Relaxed surfaces of CoFe5N6 (C2)

Miller indices refer to the conventional cell with roughly a = 9.9 Å, b = 4.4 Å, c = 6.2 Å, beta = 108.4°. A slab's termination, or an adsorbate's site, needn't be the most stable one. Unless it was free, the lattice is the bulk crystal's, which may come from another functional.

A (11-2) slab (10 Co, 50 Fe and 60 N atoms), relaxed in r2SCAN with the first 46 atoms held:
120
Lattice="10.7819 0 0 -5.5009 9.3789 0 0 0 24.9864" pbc="T T F"
N 0.907 1.51 10.262
N 6.287 1.502 10.276
N 3.58 3.075 10.256
N 8.953 3.083 10.261
N 0.864 4.641 10.251
N -1.854 6.191 10.276
N 3.548 6.199 10.262
N 0.812 7.772 10.261
N 6.22 7.764 10.256
N 3.504 9.331 10.251
Fe 0.919 1.474 12.179
Fe 6.297 1.485 12.176
Fe 3.584 3.037 12.177
Fe 8.976 3.047 12.163
Fe 0.888 4.606 12.163
Co 6.265 4.606 12.174
Fe -1.845 6.174 12.176
Fe 3.56 6.164 12.179
Fe 0.835 7.737 12.163
Fe 6.224 7.726 12.177
Co -1.877 9.295 12.174
Fe 3.529 9.295 12.163
N 2.71 1.46 12.823
N 8.111 1.468 12.809
N 0.002 3.033 12.802
N 5.376 3.041 12.808
N 2.688 4.591 12.812
N 8.068 4.599 12.797
N 5.35 6.149 12.823
N -0.03 6.157 12.809
N -2.766 7.73 12.808
N 2.642 7.722 12.802
N -0.073 9.289 12.797
N 5.328 9.28 12.812
Fe 2.719 1.443 14.723
Fe 8.123 1.432 14.726
Fe 0.006 2.995 14.724
Fe 5.398 3.005 14.71
Co 2.687 4.564 14.72
Fe 8.092 4.564 14.71
Fe -0.018 6.122 14.726
Fe 5.36 6.132 14.723
Fe -2.743 7.695 14.71
Fe 2.647 7.684 14.724
Fe -0.049 9.253 14.71
Co 5.327 9.253 14.72
Fe 5.424 0.238 7.344
Co 0.034 0.266 7.316
Fe 7.851 1.646 7.339
Fe 2.447 1.673 7.33
Fe -2.717 4.927 7.344
Co 2.675 4.955 7.316
Fe -0.29 6.335 7.339
Fe 5.088 6.362 7.33
Fe 0.004 3.072 7.366
Fe 5.373 3.092 7.351
Fe -2.768 7.782 7.351
Fe 2.645 7.761 7.366
N 4.269 1.632 7.615
N 9.66 1.621 7.624
N 7.192 3.331 7.624
N 1.799 3.357 7.628
N -0.931 4.651 7.642
N 1.519 6.311 7.624
N 6.91 6.322 7.615
N -0.95 8.021 7.624
N 4.44 8.046 7.628
N 1.709 9.341 7.642
N 4.431 4.671 7.653
N -3.71 9.361 7.653
Fe 4.496 1.498 9.606
Fe 9.873 1.513 9.606
Fe 1.786 3.081 9.598
Fe 7.175 3.073 9.608
Co -0.934 4.63 9.618
Fe 4.48 4.623 9.619
Fe 1.731 6.203 9.606
Fe 7.136 6.187 9.606
Fe -0.966 7.762 9.608
Fe 4.427 7.771 9.598
Fe -3.661 9.312 9.619
Co 1.706 9.32 9.618
N 6.268 4.634 10.278
N -1.873 9.324 10.278
N 4.543 1.408 15.339
N -0.887 4.537 15.329
N 4.489 4.538 15.342
N 7.183 6.097 15.339
N -3.653 9.227 15.342
N 1.753 9.226 15.329
N 9.932 1.407 15.361
N 1.822 2.988 15.367
N 7.207 2.978 15.356
N 1.791 6.097 15.361
N -0.935 7.667 15.356
N 4.463 7.678 15.367
Fe 9.967 1.37 17.248
Fe 1.861 2.953 17.237
Fe 1.825 6.06 17.248
Fe 4.501 7.643 17.237
Fe 4.566 1.353 17.277
Fe 7.219 2.897 17.274
Co -0.858 4.465 17.264
Fe 4.52 4.498 17.256
Fe 7.207 6.043 17.277
Fe -0.923 7.586 17.274
Fe -3.621 9.187 17.256
Co 1.782 9.155 17.264
N 6.387 1.286 17.704
N 1.032 1.374 17.685
N 9.072 2.847 17.691
N 3.633 2.89 17.702
N 0.978 4.408 17.685
N 6.348 4.423 17.702
N -1.754 5.975 17.704
N 3.672 6.063 17.685
N 0.93 7.536 17.691
N 6.273 7.579 17.702
N -1.793 9.112 17.702
N 3.619 9.097 17.685

A (310) slab (10 Co, 50 Fe and 60 N atoms), relaxed in r2SCAN with the first 46 atoms held:
120
Lattice="6.253 0 0 -3.3161 16.1717 0 0 0 24.9795" pbc="T T F"
Fe 2.999 0.044 10.269
Fe 6.136 0.046 10.256
Fe 1.406 2.733 10.26
Fe 4.522 2.746 10.264
Co 2.937 5.436 10.262
Fe -0.19 5.45 10.252
Fe 1.352 8.131 10.256
Fe 4.468 8.13 10.269
Fe -0.262 10.832 10.264
Fe 2.874 10.819 10.26
Co -1.848 13.521 10.262
Fe 1.279 13.536 10.252
N 2.959 0.055 12.185
N 6.091 0.064 12.168
N 1.383 2.758 12.163
N 4.491 2.762 12.17
N 2.915 5.435 12.17
N -0.217 5.454 12.166
N 4.427 8.14 12.185
N 1.306 8.15 12.168
N -0.294 10.848 12.17
N 2.851 10.843 12.163
N -1.87 13.521 12.17
N 1.251 13.539 12.166
Fe -0.19 1.872 12.798
Co 2.937 1.858 12.809
Fe 1.352 4.553 12.802
Fe 4.468 4.552 12.816
Fe 2.874 7.241 12.807
Fe -0.262 7.254 12.81
Co -1.848 9.943 12.809
Fe 1.279 9.958 12.798
Fe -0.317 12.638 12.816
Fe 2.82 12.639 12.802
Fe -1.91 15.327 12.807
Fe 1.206 15.34 12.81
N -0.217 1.876 14.713
N 1.306 4.572 14.715
N 4.427 4.563 14.731
N -0.294 7.27 14.716
N 2.851 7.265 14.71
N 1.251 9.961 14.713
N -0.357 12.648 14.731
N 2.775 12.658 14.715
N -1.933 15.351 14.71
N 1.175 15.356 14.716
N -0.014 1.76 7.281
N 3.119 1.855 7.293
N 1.529 4.416 7.29
N 4.584 4.474 7.276
N -0.113 7.17 7.286
N 3.078 7.185 7.285
N 1.454 9.846 7.281
N -1.666 9.941 7.293
N 2.997 12.502 7.29
N -0.2 12.56 7.276
N -1.707 15.27 7.285
N 1.355 15.256 7.286
Co 1.522 0.916 7.712
Fe 4.628 0.922 7.707
Fe -0.108 3.575 7.715
Fe 3.038 3.628 7.746
Fe 1.43 6.285 7.72
Fe 4.542 6.311 7.726
Fe -0.157 9.008 7.707
Co 2.99 9.002 7.712
Fe -1.747 11.714 7.746
Fe 1.36 11.661 7.715
Fe -0.243 14.396 7.726
Fe 2.899 14.371 7.72
N 4.582 0.933 9.624
N -0.15 3.623 9.641
N 2.98 3.641 9.604
N 1.395 6.327 9.633
N 4.503 6.326 9.617
N -0.203 9.019 9.624
N -1.805 11.727 9.604
N 1.318 11.709 9.641
N -0.282 14.412 9.617
N 2.864 14.413 9.633
N 1.46 0.932 9.653
N 2.928 9.018 9.653
N 2.918 1.881 14.71
N -1.867 9.967 14.71
Fe 1.375 0.974 15.368
Fe 4.481 0.971 15.371
Fe -0.247 3.668 15.359
Fe 2.887 3.668 15.366
Fe 1.293 6.376 15.362
Co 4.418 6.361 15.367
Fe -0.304 9.057 15.371
Fe 2.844 9.06 15.368
Fe -1.898 11.754 15.366
Fe 1.222 11.754 15.359
Co -0.366 14.447 15.367
Fe 2.762 14.462 15.362
N 4.292 1.047 17.327
N 1.206 1.134 17.329
N -0.458 3.711 17.3
N 4.259 6.404 17.335
N 1.113 6.482 17.318
N -0.493 9.133 17.327
N 2.675 9.22 17.329
N 1.011 11.797 17.3
N -0.525 14.49 17.335
N 2.582 14.568 17.318
N 2.773 3.775 17.359
N -2.012 11.861 17.359
Fe 2.71 0.135 17.661
Fe 5.888 0.213 17.673
Co 4.256 2.823 17.737
Fe 1.157 2.943 17.674
Fe -0.424 5.522 17.67
Fe 2.661 5.579 17.672
Fe 4.179 8.221 17.661
Fe 1.103 8.299 17.673
Co -0.529 10.909 17.737
Fe 2.626 11.029 17.674
Fe 1.045 13.608 17.67
Fe -2.123 13.665 17.672

A (100) slab (4 Co, 20 Fe and 24 N atoms, net moment 1.1 μB), relaxed in r2SCAN with the first 24 atoms held:
48
Lattice="4.3917 0 0 0 6.253 0 0 0 31.3452" pbc="T T F"
Co 2.199 1.468 11.763
N 1.091 3.023 11.767
Fe 2.181 4.595 11.763
N 1.091 6.167 11.759
N 3.306 1.446 13.317
Fe 0.008 2.999 13.331
N 3.288 4.567 13.325
Fe 4.39 6.136 13.321
Fe 2.204 1.406 14.883
N 1.11 2.959 14.898
Fe 2.195 4.522 14.893
N 1.092 6.091 14.89
N 3.287 1.383 16.448
Co 0.003 2.937 16.452
N 3.287 4.491 16.456
Fe 4.377 6.063 16.452
Fe 2.195 1.352 18.01
N 1.11 2.915 18.006
Fe 2.204 4.468 18.02
N 1.092 6.036 18.013
N 3.288 1.306 19.578
Fe 0.008 2.874 19.572
N 3.306 4.427 19.586
Fe 4.39 5.991 19.582
N 3.384 1.633 7.08
N 3.373 4.765 7.138
Fe 4.246 3.148 7.244
Co 4.213 0.029 7.314
Fe 2.246 1.535 8.592
N 1.124 3.101 8.625
Fe 2.221 4.664 8.616
N 1.136 6.24 8.622
N 3.304 1.502 10.215
Fe 0.003 3.051 10.204
N 3.293 4.629 10.216
Fe 0.006 6.192 10.201
N 1.104 2.825 21.121
Co 2.187 4.398 21.141
N 1.102 5.966 21.123
Fe 2.211 1.28 21.153
N 3.374 1.247 22.696
Fe 0.074 2.847 22.743
N 3.315 4.359 22.698
Fe 0.071 5.924 22.721
Fe 2.003 4.299 23.951
Fe 2.159 1.203 24.125
N 1.206 2.699 24.236
N 1.267 5.839 24.235
